Relaxed structures from a DFT study of Ni at the Σ9 (221)[1-10] symmetric tilt grain boundary in fcc Rh

They can include metastable forms and reference structures, such as a clean host or a free molecule. Learned potentials proposed many of the starting structures, and made any amorphous part.

A periodic cell (NiRh151, net moment 1.5 μB), relaxed in r2SCAN with the first 24 atoms held:
152
Lattice="5.3749 8.0623 0 -5.3749 8.0623 0 0 0 24.6096" pbc="T T T"
Rh 0.672 2.05 0.546
Rh -2.016 10.112 0.546
Rh 0.672 10.112 0.546
Rh 3.359 10.112 0.546
Rh -0.672 4.211 1.101
Rh 2.016 4.21 1.101
Rh -0.672 12.273 1.101
Rh 2.016 12.273 1.101
Rh -2.016 6.545 1.684
Rh 0.672 6.545 1.684
Rh 3.359 6.545 1.684
Rh 0.672 14.607 1.684
Rh -0.672 2.514 22.925
Rh -3.359 10.576 22.925
Rh -0.672 10.576 22.925
Rh 2.016 10.576 22.925
Rh -4.703 8.241 23.508
Rh -2.016 8.241 23.508
Rh 0.672 8.241 23.508
Rh 3.359 8.241 23.508
Rh -3.359 6.081 24.064
Rh -0.672 6.081 24.064
Rh 2.016 6.081 24.064
Rh -0.672 14.143 24.064
Rh -3.36 8.732 2.369
Rh -0.673 8.732 2.369
Rh 2.015 8.73 2.366
Rh 4.702 8.73 2.366
Rh 0.672 2.921 3.014
Rh -2.016 10.984 3.021
Rh 0.671 10.984 3.014
Rh 3.359 10.984 3.013
Rh -3.36 5.168 3.611
Rh -0.672 5.168 3.61
Rh 2.015 5.169 3.611
Rh -0.672 13.232 3.61
Rh -4.704 7.392 4.247
Rh -2.017 7.392 4.249
Rh 0.67 7.392 4.247
Rh 3.358 7.392 4.251
Rh -0.673 1.572 4.904
Rh -3.361 9.633 4.912
Rh -0.672 9.632 4.911
Rh 2.015 9.634 4.904
Rh -2.015 3.831 5.521
Rh 0.673 3.832 5.523
Rh -2.015 11.896 5.526
Rh 0.672 11.894 5.523
Rh -3.36 6.053 6.155
Rh -0.672 6.052 6.155
Rh 2.016 6.054 6.158
Rh -0.673 14.116 6.158
Rh -4.703 8.275 6.788
Rh -2.017 8.274 6.791
Rh 0.67 8.275 6.788
Rh 3.358 8.273 6.787
Rh -0.67 2.47 7.404
Rh -3.357 10.537 7.41
Rh -0.673 10.537 7.411
Rh 2.014 10.532 7.404
Rh -2.015 4.711 8.06
Rh 0.676 4.712 8.064
Rh -2.016 12.784 8.072
Rh 0.668 12.775 8.064
Rh -3.361 6.934 8.7
Rh -0.671 6.934 8.7
Rh 2.018 6.933 8.705
Rh -0.675 14.995 8.705
Rh 0.674 1.122 9.297
Rh -2.016 9.186 9.298
Rh 0.669 9.184 9.297
Rh 3.359 9.177 9.289
Rh -0.67 3.369 9.94
Rh 2.013 11.432 9.94
Rh 2.027 3.395 9.954
Rh -0.684 11.457 9.954
Rh -2.016 5.55 10.622
Rh 0.685 5.55 10.617
Ni 3.358 5.586 10.589
Rh 0.657 13.613 10.617
Rh -3.361 7.89 11.207
Rh -0.67 7.89 11.207
Rh 2.024 7.875 11.197
Rh 4.694 7.874 11.197
Rh 0.662 1.975 11.76
Rh 0.678 10.038 11.76
Rh 3.357 10.043 11.758
Rh -2.017 10.054 11.757
Rh -3.367 6.012 12.844
Rh -0.67 6.013 12.844
Rh 2.03 6.002 12.825
Rh -0.692 14.064 12.825
Rh -2.018 3.856 13.398
Rh 0.674 3.857 13.391
Rh -2.017 11.908 13.416
Rh 0.666 11.92 13.392
Rh -0.676 1.517 13.986
Rh -3.363 9.573 13.982
Rh -0.676 9.574 13.982
Rh 2.012 9.579 13.986
Rh -4.709 7.389 14.66
Rh -2.017 7.389 14.664
Rh 0.674 7.389 14.66
Rh 3.357 7.389 14.653
Rh -3.362 5.141 15.311
Rh -0.672 5.141 15.311
Rh 2.015 5.142 15.31
Rh -0.674 13.204 15.31
Rh 0.671 2.895 15.909
Rh -2.017 10.954 15.915
Rh 0.669 10.957 15.909
Rh 3.357 10.957 15.911
Rh -3.363 8.728 16.54
Rh -0.67 8.729 16.54
Rh 2.016 8.732 16.543
Rh 4.701 8.732 16.543
Rh -2.016 6.491 17.204
Rh 0.672 6.493 17.204
Rh 3.358 6.493 17.202
Rh 0.67 14.555 17.204
Rh -0.674 4.232 17.818
Rh 2.013 4.233 17.819
Rh -0.675 12.295 17.819
Rh 2.012 12.295 17.818
Rh 0.67 2.013 18.451
Rh -2.017 10.075 18.451
Rh 0.67 10.075 18.452
Rh 3.358 10.076 18.453
Rh -3.359 7.858 19.087
Rh -0.672 7.858 19.087
Rh 2.015 7.858 19.087
Rh 4.703 7.858 19.087
Rh -2.018 5.597 19.701
Rh 0.67 5.598 19.701
Rh 3.357 5.598 19.701
Rh 0.669 13.66 19.701
Rh -0.674 3.358 20.362
Rh 2.013 3.358 20.361
Rh -0.674 11.42 20.361
Rh 2.013 11.42 20.362
Rh 0.67 1.134 20.995
Rh -2.017 9.196 20.995
Rh 0.67 9.197 20.995
Rh 3.358 9.196 20.996
Rh -3.361 6.949 21.595
Rh -0.673 6.949 21.595
Rh 2.014 6.949 21.595
Rh -0.673 15.012 21.595
Rh -2.017 4.699 22.242
Rh 0.671 4.699 22.242
Rh -2.017 12.762 22.242
Rh 0.67 12.762 22.242

A slab (NiRh151, net moment 8.6 μB), relaxed in r2SCAN with the first 24 atoms held:
152
Lattice="5.3749 8.0623 0 -5.3749 8.0623 0 0 0 36.47" pbc="T T F"
Rh -0.674 2.498 16.539
Rh -3.361 10.56 16.539
Rh -0.673 10.56 16.539
Rh 2.014 10.56 16.539
Rh -4.705 8.234 17.149
Rh -2.017 8.234 17.149
Rh 0.67 8.234 17.149
Rh 3.358 8.234 17.149
Rh -3.361 6.07 17.683
Rh -0.674 6.07 17.683
Rh 2.014 6.069 17.683
Rh -0.673 14.132 17.683
Rh 0.67 2.067 18.78
Rh -2.017 10.13 18.78
Rh 0.67 10.13 18.78
Rh 3.358 10.13 18.78
Rh -0.674 4.225 19.342
Rh 2.014 4.225 19.342
Rh -0.673 12.287 19.342
Rh 2.014 12.287 19.342
Rh -2.017 6.571 19.915
Rh 0.67 6.571 19.915
Rh 3.358 6.571 19.915
Rh 0.67 14.633 19.915
Rh -3.365 5.971 6.5
Rh -0.677 5.971 6.501
Rh 2.011 5.971 6.501
Rh -0.677 14.034 6.5
Rh -2.021 3.79 7.075
Rh 0.667 3.79 7.075
Rh -2.021 11.853 7.076
Rh 0.666 11.853 7.075
Rh -0.677 1.585 7.682
Rh -3.364 9.647 7.682
Rh -0.677 9.647 7.682
Rh 2.01 9.647 7.682
Rh -4.706 7.412 8.237
Rh -2.019 7.412 8.236
Rh 0.669 7.412 8.237
Rh 3.356 7.412 8.237
Rh -3.36 5.15 8.933
Rh -0.673 5.15 8.933
Rh 2.014 5.15 8.934
Rh -0.673 13.212 8.933
Rh 0.671 2.882 9.569
Rh -2.016 10.944 9.569
Rh 0.671 10.944 9.569
Rh 3.359 10.944 9.569
Rh -3.36 8.699 10.166
Rh -0.673 8.7 10.166
Rh 2.015 8.7 10.166
Rh 4.702 8.7 10.166
Rh -2.017 6.474 10.823
Rh 0.67 6.474 10.822
Rh 3.358 6.474 10.822
Rh 0.67 14.536 10.822
Rh -0.675 4.232 11.431
Rh 2.013 4.232 11.431
Rh -0.675 12.294 11.431
Rh 2.013 12.294 11.431
Rh 0.669 2.007 12.081
Rh -2.018 10.069 12.081
Rh 0.669 10.069 12.081
Rh 3.357 10.069 12.081
Rh -3.361 7.854 12.704
Rh -0.673 7.854 12.704
Rh 2.014 7.854 12.704
Rh 4.702 7.854 12.704
Rh -2.018 5.595 13.331
Rh 0.67 5.595 13.331
Rh 3.357 5.595 13.331
Rh 0.67 13.658 13.331
Rh -0.675 3.348 13.989
Rh 2.012 3.348 13.989
Rh -0.675 11.41 13.989
Rh 2.012 11.41 13.989
Rh 0.669 1.122 14.62
Rh -2.018 9.185 14.62
Rh 0.669 9.184 14.62
Rh 3.357 9.184 14.62
Rh -3.362 6.948 15.224
Rh -0.675 6.948 15.224
Rh 2.012 6.948 15.224
Rh -0.675 15.01 15.224
Rh -2.019 4.691 15.861
Rh 0.669 4.691 15.861
Rh -2.019 12.753 15.861
Rh 0.669 12.753 15.861
Rh -3.363 8.754 20.608
Rh -0.675 8.754 20.608
Rh 2.012 8.753 20.607
Rh 4.7 8.753 20.607
Rh 0.668 2.943 21.25
Rh -2.019 11.006 21.251
Rh 0.669 11.005 21.25
Rh 3.356 11.005 21.25
Rh -3.361 5.187 21.848
Rh -0.675 5.187 21.848
Rh 2.014 5.187 21.848
Rh -0.675 13.249 21.847
Rh -4.707 7.408 22.479
Rh -2.019 7.409 22.484
Rh 0.669 7.408 22.479
Rh 3.356 7.41 22.478
Rh -0.674 1.591 23.14
Rh -3.362 9.656 23.14
Rh -0.673 9.656 23.14
Rh 2.013 9.653 23.14
Rh -2.017 3.852 23.764
Rh 0.669 3.852 23.762
Rh -2.017 11.914 23.768
Rh 0.67 11.915 23.762
Rh -3.364 6.064 24.392
Rh -0.672 6.064 24.392
Rh 2.013 6.069 24.385
Rh -0.675 14.131 24.385
Rh -4.704 8.291 25.038
Rh -2.018 8.286 25.019
Rh 0.666 8.291 25.038
Rh 3.356 8.291 25.039
Rh -0.673 2.474 25.645
Rh -3.36 10.535 25.648
Rh -0.675 10.535 25.648
Rh 2.013 10.536 25.645
Rh -2.016 4.699 26.309
Rh 0.669 4.7 26.297
Rh -2.016 12.761 26.303
Rh 0.673 12.762 26.297
Rh -3.356 6.947 26.905
Rh -0.676 6.947 26.905
Rh 2.013 6.941 26.901
Rh -0.67 15.003 26.9
Rh 0.674 1.151 27.535
Rh -2.017 9.218 27.548
Rh 0.667 9.214 27.535
Rh 3.358 9.211 27.532
Rh -0.668 3.409 28.231
Rh 2.019 3.41 28.24
Rh -0.682 11.472 28.239
Rh 2.007 11.472 28.231
Rh -2.02 5.649 28.791
Rh 0.668 5.644 28.789
Rh 3.355 5.643 28.785
Rh 0.665 13.707 28.789
Rh -3.359 7.862 29.394
Rh -0.682 7.862 29.394
Rh 2.007 7.853 29.393
Rh 4.699 7.853 29.393
Ni -2.02 10.011 29.878
Rh 0.68 1.97 29.964
Rh 0.653 10.033 29.963
Rh 3.354 10.03 29.964

A slab (NiRh151, net moment 10.2 μB), relaxed in r2SCAN with the first 24 atoms held:
152
Lattice="5.3749 8.0623 0 -5.3749 8.0623 0 0 0 36.47" pbc="T T F"
Rh -0.674 2.498 16.539
Rh -3.361 10.56 16.539
Rh -0.673 10.56 16.539
Rh 2.014 10.56 16.539
Rh -4.705 8.234 17.149
Rh -2.017 8.234 17.149
Rh 0.67 8.234 17.149
Rh 3.358 8.234 17.149
Rh -3.361 6.07 17.683
Rh -0.674 6.07 17.683
Rh 2.014 6.069 17.683
Rh -0.673 14.132 17.683
Rh 0.67 2.067 18.78
Rh -2.017 10.13 18.78
Rh 0.67 10.13 18.78
Rh 3.358 10.13 18.78
Rh -0.674 4.225 19.342
Rh 2.014 4.225 19.342
Rh -0.673 12.287 19.342
Rh 2.014 12.287 19.342
Rh -2.017 6.571 19.915
Rh 0.67 6.571 19.915
Rh 3.358 6.571 19.915
Rh 0.67 14.633 19.915
Rh -3.365 5.971 6.5
Rh -0.677 5.971 6.501
Rh 2.01 5.971 6.501
Rh -0.677 14.034 6.5
Rh -2.021 3.79 7.075
Rh 0.667 3.79 7.075
Rh -2.021 11.852 7.076
Rh 0.667 11.852 7.075
Rh -0.677 1.584 7.682
Rh -3.364 9.647 7.682
Rh -0.677 9.647 7.682
Rh 2.011 9.647 7.682
Rh -4.706 7.412 8.237
Rh -2.019 7.412 8.237
Rh 0.669 7.412 8.237
Rh 3.356 7.412 8.237
Rh -3.36 5.15 8.933
Rh -0.673 5.15 8.934
Rh 2.014 5.15 8.934
Rh -0.673 13.212 8.934
Rh 0.672 2.882 9.569
Rh -2.016 10.944 9.569
Rh 0.671 10.944 9.569
Rh 3.359 10.944 9.569
Rh -3.36 8.699 10.166
Rh -0.673 8.699 10.166
Rh 2.015 8.699 10.166
Rh 4.702 8.699 10.166
Rh -2.017 6.474 10.822
Rh 0.67 6.474 10.822
Rh 3.358 6.474 10.823
Rh 0.67 14.536 10.822
Rh -0.675 4.231 11.431
Rh 2.013 4.231 11.431
Rh -0.675 12.294 11.431
Rh 2.013 12.294 11.431
Rh 0.669 2.007 12.081
Rh -2.018 10.069 12.081
Rh 0.669 10.069 12.081
Rh 3.357 10.069 12.081
Rh -3.361 7.854 12.704
Rh -0.673 7.854 12.704
Rh 2.014 7.854 12.704
Rh 4.701 7.854 12.704
Rh -2.017 5.595 13.331
Rh 0.67 5.595 13.331
Rh 3.357 5.595 13.331
Rh 0.67 13.658 13.331
Rh -0.675 3.347 13.989
Rh 2.012 3.348 13.989
Rh -0.675 11.41 13.989
Rh 2.012 11.41 13.989
Rh 0.669 1.122 14.62
Rh -2.018 9.184 14.62
Rh 0.669 9.184 14.62
Rh 3.357 9.184 14.62
Rh -3.362 6.948 15.224
Rh -0.675 6.948 15.224
Rh 2.013 6.948 15.224
Rh -0.675 15.01 15.224
Rh -2.019 4.691 15.861
Rh 0.669 4.691 15.861
Rh -2.019 12.753 15.861
Rh 0.669 12.753 15.861
Rh -3.362 8.753 20.606
Rh -0.675 8.753 20.608
Rh 2.012 8.753 20.606
Rh 4.7 8.753 20.607
Rh 0.668 2.943 21.249
Rh 3.356 11.005 21.249
Rh -2.019 11.005 21.252
Rh 0.668 11.005 21.252
Rh -3.362 5.186 21.847
Rh -0.674 5.187 21.847
Rh 2.013 5.186 21.847
Rh -0.675 13.248 21.854
Rh -4.706 7.408 22.478
Rh -2.019 7.408 22.479
Rh 0.669 7.408 22.479
Rh 3.356 7.408 22.479
Rh -0.674 1.589 23.14
Rh -3.361 9.652 23.137
Rh -0.674 9.653 23.141
Rh 2.013 9.652 23.137
Rh -2.017 3.853 23.762
Rh 0.67 3.852 23.762
Rh -2.019 11.911 23.771
Rh 0.672 11.912 23.77
Rh -3.364 6.067 24.386
Rh -0.675 6.067 24.385
Rh 2.014 6.067 24.387
Rh -0.674 14.128 24.385
Rh -4.705 8.291 25.037
Rh -2.019 8.291 25.038
Rh 0.669 8.29 25.038
Rh 3.355 8.29 25.036
Rh -0.674 2.472 25.64
Rh -3.357 10.537 25.64
Rh 2.01 10.538 25.639
Rh -0.673 10.535 25.652
Rh -2.018 4.696 26.3
Rh 0.673 4.696 26.3
Rh -2.013 12.762 26.309
Rh 0.669 12.763 26.309
Rh -3.364 6.941 26.902
Rh -0.673 6.941 26.9
Rh 2.018 6.941 26.903
Rh -0.673 15.021 26.921
Rh 0.664 1.146 27.529
Rh -2.019 9.211 27.536
Rh 0.673 9.212 27.536
Rh 3.363 9.208 27.529
Rh -0.675 3.401 28.222
Rh 2.014 3.406 28.242
Rh -0.674 11.475 28.245
Rh 2.013 11.469 28.243
Rh -2.023 5.639 28.785
Rh 0.667 5.639 28.784
Rh 3.357 5.657 28.789
Rh 0.663 13.72 28.788
Rh -3.375 7.848 29.387
Rh -0.677 7.845 29.394
Rh 2.021 7.847 29.387
Ni 4.697 7.857 29.379
Rh 0.636 1.923 29.96
Rh -2.026 10.023 29.974
Rh 0.674 10.022 29.974
Rh 3.386 9.986 29.959

A slab (NiRh151, net moment 9.6 μB), relaxed in r2SCAN with the first 24 atoms held:
152
Lattice="5.3749 8.0623 0 -5.3749 8.0623 0 0 0 36.47" pbc="T T F"
Rh -0.674 2.498 16.539
Rh -3.361 10.56 16.539
Rh -0.673 10.56 16.539
Rh 2.014 10.56 16.539
Rh -4.705 8.234 17.149
Rh -2.017 8.234 17.149
Rh 0.67 8.234 17.149
Rh 3.358 8.234 17.149
Rh -3.361 6.07 17.683
Rh -0.674 6.07 17.683
Rh 2.014 6.069 17.683
Rh -0.673 14.132 17.683
Rh 0.67 2.067 18.78
Rh -2.017 10.13 18.78
Rh 0.67 10.13 18.78
Rh 3.358 10.13 18.78
Rh -0.674 4.225 19.342
Rh 2.014 4.225 19.342
Rh -0.673 12.287 19.342
Rh 2.014 12.287 19.342
Rh -2.017 6.571 19.915
Rh 0.67 6.571 19.915
Rh 3.358 6.571 19.915
Rh 0.67 14.633 19.915
Rh -3.365 5.971 6.5
Rh -0.677 5.971 6.5
Rh 2.01 5.971 6.5
Rh -0.677 14.034 6.5
Rh -2.021 3.79 7.076
Rh 0.666 3.79 7.076
Rh -2.021 11.852 7.076
Rh 0.666 11.852 7.075
Rh -0.677 1.584 7.682
Rh -3.365 9.647 7.682
Rh -0.677 9.647 7.682
Rh 2.01 9.647 7.682
Rh -4.706 7.411 8.237
Rh -2.019 7.412 8.236
Rh 0.668 7.412 8.237
Rh 3.356 7.411 8.237
Rh -3.361 5.15 8.933
Rh -0.673 5.15 8.933
Rh 2.014 5.15 8.933
Rh -0.673 13.212 8.933
Rh 0.671 2.882 9.569
Rh -2.016 10.944 9.569
Rh 0.671 10.944 9.569
Rh 3.359 10.944 9.569
Rh -3.36 8.699 10.166
Rh -0.673 8.699 10.166
Rh 2.015 8.699 10.166
Rh 4.702 8.699 10.166
Rh -2.017 6.474 10.822
Rh 0.67 6.474 10.822
Rh 3.357 6.474 10.822
Rh 0.67 14.536 10.822
Rh -0.675 4.231 11.431
Rh 2.012 4.231 11.431
Rh -0.675 12.294 11.431
Rh 2.012 12.294 11.431
Rh 0.669 2.007 12.081
Rh -2.018 10.069 12.082
Rh 0.669 10.069 12.081
Rh 3.356 10.069 12.081
Rh -3.361 7.854 12.704
Rh -0.674 7.854 12.704
Rh 2.014 7.854 12.704
Rh 4.701 7.854 12.704
Rh -2.018 5.595 13.331
Rh 0.67 5.595 13.331
Rh 3.357 5.595 13.331
Rh 0.67 13.658 13.331
Rh -0.675 3.347 13.989
Rh 2.012 3.348 13.989
Rh -0.675 11.41 13.989
Rh 2.012 11.41 13.989
Rh 0.669 1.122 14.62
Rh -2.019 9.185 14.62
Rh 0.669 9.184 14.62
Rh 3.356 9.184 14.62
Rh -3.362 6.948 15.224
Rh -0.675 6.948 15.224
Rh 2.012 6.948 15.224
Rh -0.675 15.01 15.224
Rh -2.019 4.691 15.861
Rh 0.669 4.691 15.861
Rh -2.019 12.753 15.861
Rh 0.668 12.753 15.861
Rh -3.362 8.754 20.607
Rh -0.675 8.754 20.607
Rh 2.012 8.754 20.606
Rh 4.7 8.754 20.606
Rh 0.669 2.943 21.249
Rh 0.668 11.005 21.249
Rh 3.356 11.005 21.249
Rh -2.019 11.005 21.253
Rh -3.365 5.185 21.85
Rh -0.672 5.185 21.849
Rh 2.014 5.189 21.846
Rh -0.676 13.251 21.846
Rh -4.706 7.412 22.479
Rh -2.019 7.411 22.48
Rh 0.668 7.412 22.478
Rh 3.356 7.411 22.478
Rh -0.673 1.593 23.139
Rh -3.359 9.657 23.145
Rh -0.676 9.657 23.145
Rh 2.013 9.655 23.139
Rh -2.017 3.858 23.761
Rh 0.67 3.855 23.762
Rh -2.018 11.915 23.766
Rh 0.67 11.917 23.763
Rh -3.361 6.072 24.385
Rh -0.675 6.072 24.385
Rh 2.012 6.071 24.385
Rh -0.674 14.133 24.386
Rh -4.7 8.296 25.039
Rh -2.019 8.298 25.047
Rh 0.662 8.296 25.039
Rh 3.356 8.293 25.037
Rh -0.672 2.475 25.641
Rh 2.013 10.537 25.641
Rh -3.356 10.535 25.659
Rh -0.679 10.534 25.658
Rh -2.017 4.701 26.294
Rh 0.671 4.7 26.296
Rh -2.017 12.757 26.299
Rh 0.67 12.762 26.295
Rh 2.012 6.941 26.902
Rh -3.355 6.954 26.898
Rh -0.679 6.953 26.897
Rh -0.67 15.003 26.902
Rh 0.674 1.151 27.529
Ni -2.017 9.203 27.535
Rh 0.668 9.213 27.529
Rh 3.358 9.214 27.527
Rh -0.676 3.416 28.221
Rh 2.016 3.4 28.222
Rh -0.677 11.461 28.22
Rh 2.015 11.479 28.222
Rh -2.02 5.649 28.776
Rh 0.667 5.644 28.784
Rh 3.354 5.647 28.786
Rh 0.667 13.706 28.784
Rh -3.347 7.877 29.352
Rh -0.694 7.876 29.351
Rh 2.009 7.853 29.389
Rh 4.7 7.852 29.389
Rh -2.019 10.033 29.908
Rh 0.66 1.972 29.957
Rh 0.675 10.034 29.956
Rh 3.355 10.034 29.961
